Relaxed point defects in InSiTe3 (P-31m)

Each is one defect in a periodic cell, named by the atoms that it adds and removes. Nearby atoms may have rearranged, and its site needn't be the most stable one. Unless it was free, the lattice is the bulk crystal's, which may come from another functional.

One interstitial Cu atom (CuIn10Si10Te30, charge +2, atomic moments summing to 0.7 μB), relaxed in HSE06:
51
Lattice="-3.5382 -6.1283 7.2124 -10.6146 6.1283 0 -10.6146 -6.1283 -7.2124" pbc="T T T"
Si -10.556 -6.039 -5.903
Te -15.372 -2.088 -5.377
Te -11.825 -3.986 -5.258
Te -18.734 0.16 -5.225
Cu -7.371 -3.934 -3.572
Te -5.99 -2.219 -2
Te -13.016 -10.179 -1.873
Te -16.548 -8.218 -1.928
Te -20.093 -6.167 -1.943
Te -13.027 -6.151 -1.87
Te -16.501 -4.043 -1.915
Te -19.983 -2.068 -1.938
Te -12.979 -2.038 -1.892
Te -9.564 -0.022 -1.945
Te -16.582 0.086 -1.871
Te -9.45 -4.065 -1.818
Te -12.994 2.149 -1.849
Si -7.149 -0.082 -1.318
Si -10.624 -6.185 -1.151
Si -17.702 -6.116 -1.189
Si -14.163 0.048 -1.162
In -21.217 -4.099 -0.137
In -14.269 -8.184 -0.042
In -14.138 -4.083 -0.022
In -17.695 -2.061 -0.008
In -10.676 -1.96 0.037
In -10.582 2.032 -0.016
In -3.503 2.014 0.007
In -7.07 -4.071 0.138
In -3.282 -2.086 0.237
Si -7.06 -0.053 0.997
Si -17.694 -6.15 1.116
Si -14.16 0.007 1.146
Si -10.558 -6.119 1.159
Te -11.778 -8.217 1.819
Te -4.692 -0.028 1.819
Te -8.191 2.061 1.756
Te -8.173 -6.189 1.91
Te -15.297 -6.129 1.85
Te -18.911 -4.082 1.851
Te -11.798 -4.057 1.872
Te -4.702 -4.046 1.935
Te -15.332 -2.081 1.866
Te -8.305 -2.03 1.884
Te -11.764 0.054 1.898
Te -11.618 4.064 2.05
Te -9.353 -4.216 5.151
Te -5.893 -6.183 5.449
Te -12.93 -2.05 5.397
Si -14.11 0.008 6.21
In -10.441 -2.241 6.996

One interstitial Cu atom (CuIn10Si10Te30, charge +1), loosely relaxed in HSE06:
51
Lattice="-3.5382 -6.1283 7.2124 -10.6146 6.1283 0 -10.6146 -6.1283 -7.2124" pbc="T T T"
In -17.534 -2.247 -7.056
Si -10.715 -6.117 -6.048
Te -11.856 -4.023 -5.3
Te -18.915 0.004 -5.304
Te -15.278 -2.072 -5.249
Te -19.986 -6.142 -2.09
Te -13.006 -10.243 -1.889
Te -13.047 -6.129 -1.871
Te -9.464 -4.053 -1.898
Te -16.495 -4.034 -1.86
Te -20.058 -2.067 -1.876
Te -12.98 -2.057 -1.891
Te -5.933 -2.051 -1.907
Te -16.568 0.041 -1.883
Te -9.51 0.027 -1.884
Te -13.015 2.117 -1.893
Te -16.503 -8.196 -1.846
Si -7.115 0.024 -1.16
Si -17.692 -6.107 -1.127
Si -10.655 -6.116 -1.14
Si -14.166 0.021 -1.15
Cu -22.162 -6.099 -0.702
In -14.163 -8.167 0.013
In -14.146 -4.065 0.008
In -7.112 -4.058 -0.004
In -17.632 -1.996 0.004
In -10.643 -2.022 -0.004
In -3.614 -2.049 0.018
In -10.637 2.078 -0.03
In -21.066 -3.843 0.174
Si -7.101 -0.004 1.143
Si -17.671 -6.12 1.17
Si -10.622 -6.11 1.163
Si -14.145 0.03 1.152
Te -15.282 -6.112 1.903
Te -8.221 -6.128 1.883
Te -4.768 -4.053 1.896
Te -11.815 -4.037 1.896
Te -8.289 -2.073 1.892
Te -15.322 -2.044 1.901
Te -11.741 0.03 1.87
Te -4.707 0.03 1.872
Te -8.317 2.054 1.921
Te -11.849 4.04 1.886
Te -11.842 -8.161 1.956
Te -18.809 -4.032 1.961
Te -6.079 -6.136 5.307
Te -9.486 -4.011 5.292
Te -12.987 -1.967 5.306
Si -14.319 0.016 6.065
In -7.07 -4.097 7.201

One interstitial Cu atom (CuIn10Si10Te30, atomic moments summing to 0.6 μB), relaxed in HSE06:
51
Lattice="-3.5382 -6.1283 7.2124 -10.6146 6.1283 0 -10.6146 -6.1283 -7.2124" pbc="T T T"
In -14.143 -4.084 -7.185
Si -10.586 -6.113 -6.033
Te -11.787 -4.053 -5.29
Te -15.34 -2.073 -5.313
Te -18.837 -0.169 -5.224
Te -13.173 -10.153 -2.05
Te -19.997 -6.34 -2.077
Te -19.924 -1.915 -2.034
Te -13.022 -6.132 -1.852
Te -16.511 -4.047 -1.882
Te -12.96 -2.065 -1.865
Te -5.898 -2.087 -1.867
Te -16.477 -8.195 -1.837
Te -9.453 -4.043 -1.844
Te -16.532 0.005 -1.847
Te -9.493 0.022 -1.832
Te -12.947 2.089 -1.837
Si -17.685 -6.12 -1.134
Si -10.635 -6.122 -1.11
Si -14.138 0.013 -1.117
Si -7.089 -0.018 -1.122
In -21.231 -4.123 -0.728
In -14.142 -8.17 0.044
In -14.154 -4.073 0.019
In -7.079 -4.097 0.02
In -3.555 -2.062 0.041
In -17.691 -2.043 0.024
In -10.624 -2.033 0.036
In -10.594 2.047 0.043
In -7.077 4.057 -0.013
Si -17.711 -6.117 1.176
Si -10.608 -6.15 1.2
Si -14.136 0.001 1.183
Si -7.069 -0.02 1.178
Cu -21.193 -4.069 1.822
Te -8.214 -6.152 1.916
Te -15.305 -6.124 1.876
Te -4.749 -4.068 1.91
Te -11.798 -4.049 1.89
Te -15.317 -2.071 1.918
Te -8.24 -2.106 1.907
Te -11.746 0.006 1.919
Te -4.67 -0.005 1.899
Te -8.247 2.056 1.922
Te -11.788 4.063 1.897
Te -11.937 -8.081 2.075
Te -18.684 -3.986 2.057
Te -9.434 -4.086 5.339
Te -12.971 -2.071 5.323
Te -5.956 -6.146 5.386
Si -14.163 -0.011 6.083

One interstitial Cu atom (CuIn10Si10Te30, charge -1), relaxed in HSE06:
51
Lattice="-3.5382 -6.1283 7.2124 -10.6146 6.1283 0 -10.6146 -6.1283 -7.2124" pbc="T T T"
In -14.142 -4.064 -7.182
Si -10.568 -6.114 -6.033
Te -11.785 -4.069 -5.28
Te -15.323 -2.073 -5.302
Te -18.838 -0.181 -5.181
Te -19.966 -6.381 -2.153
Te -13.193 -10.142 -2.088
Te -19.905 -1.881 -2.078
Te -13.009 -6.122 -1.852
Te -16.509 -4.055 -1.886
Te -12.967 -2.051 -1.873
Te -5.903 -2.081 -1.866
Te -16.452 -8.19 -1.818
Te -9.455 -4.038 -1.832
Te -16.536 0.001 -1.845
Te -9.487 0.035 -1.839
Te -12.946 2.093 -1.827
Si -17.695 -6.125 -1.143
Si -10.624 -6.129 -1.108
Si -14.147 0.02 -1.112
Si -7.086 -0.008 -1.123
In -21.199 -4.134 -0.73
In -14.164 -4.075 0.012
In -7.075 -4.107 0.031
In -17.743 -2.059 0.04
In -3.563 -2.062 0.047
In -10.632 -2.035 0.029
In -10.574 2.06 0.039
In -14.107 -8.189 0.051
Si -10.614 -6.17 1.206
Si -17.72 -6.11 1.173
Si -14.139 -0.009 1.188
Si -7.077 -0.023 1.177
Cu -21.185 -4.089 1.783
Te -15.309 -6.126 1.862
Te -11.809 -4.062 1.877
Te -4.75 -4.078 1.923
Te -15.324 -2.077 1.92
Te -8.24 -2.116 1.905
Te -11.747 0.007 1.918
Te -4.678 -0.007 1.898
Te -8.24 2.056 1.925
Te -11.788 4.065 1.894
Te -8.235 -6.142 1.956
Te -11.935 -8.093 2.111
Te -18.677 -3.995 2.108
Te -9.439 -4.072 5.339
Te -13.005 -2.061 5.294
Te -5.961 -6.142 5.407
Si -14.156 0.009 6.077
In -10.627 -2.021 7.184

One interstitial Cu atom (CuIn10Si10Te30, charge +3), relaxed in HSE06:
51
Lattice="-3.5382 -6.1283 7.2124 -10.6146 6.1283 0 -10.6146 -6.1283 -7.2124" pbc="T T T"
In -14.114 -4.119 -7.19
Si -10.544 -6.028 -5.858
Te -15.387 -2.087 -5.388
Te -11.821 -3.976 -5.236
Te -18.706 0.19 -5.192
Cu -7.331 -3.956 -3.554
Te -5.989 -2.239 -2.03
Te -9.58 -0.041 -1.971
Te -13.028 -10.164 -1.855
Te -16.544 -8.224 -1.932
Te -20.108 -6.179 -1.938
Te -13.025 -6.165 -1.857
Te -16.497 -4.041 -1.916
Te -19.978 -2.067 -1.937
Te -12.991 -2.028 -1.901
Te -16.595 0.117 -1.895
Te -9.449 -4.075 -1.802
Te -13.003 2.184 -1.849
Si -7.161 -0.095 -1.363
Si -17.709 -6.119 -1.204
Si -14.168 0.07 -1.19
Si -10.626 -6.197 -1.131
In -21.223 -4.091 -0.151
In -14.299 -8.183 -0.032
In -14.126 -4.084 -0.024
In -17.702 -2.078 0.004
In -10.691 -1.956 0.024
In -10.579 2.022 -0.037
In -7.087 -4.076 0.152
In -3.24 -2.077 0.293
Si -7.057 -0.063 0.959
Si -17.698 -6.159 1.107
Si -14.177 0.025 1.131
Si -10.555 -6.119 1.182
Te -8.189 2.059 1.721
Te -15.298 -6.12 1.846
Te -18.906 -4.087 1.844
Te -4.701 -0.024 1.819
Te -11.77 -8.223 1.867
Te -8.165 -6.203 1.923
Te -11.797 -4.053 1.874
Te -4.721 -4.035 1.934
Te -15.327 -2.075 1.852
Te -8.321 -2.017 1.864
Te -11.778 0.073 1.872
Te -11.582 4.064 2.092
Te -9.337 -4.247 5.108
Te -12.942 -2.043 5.41
Te -5.884 -6.175 5.476
Si -14.098 0.017 6.247
In -10.425 -2.295 6.949
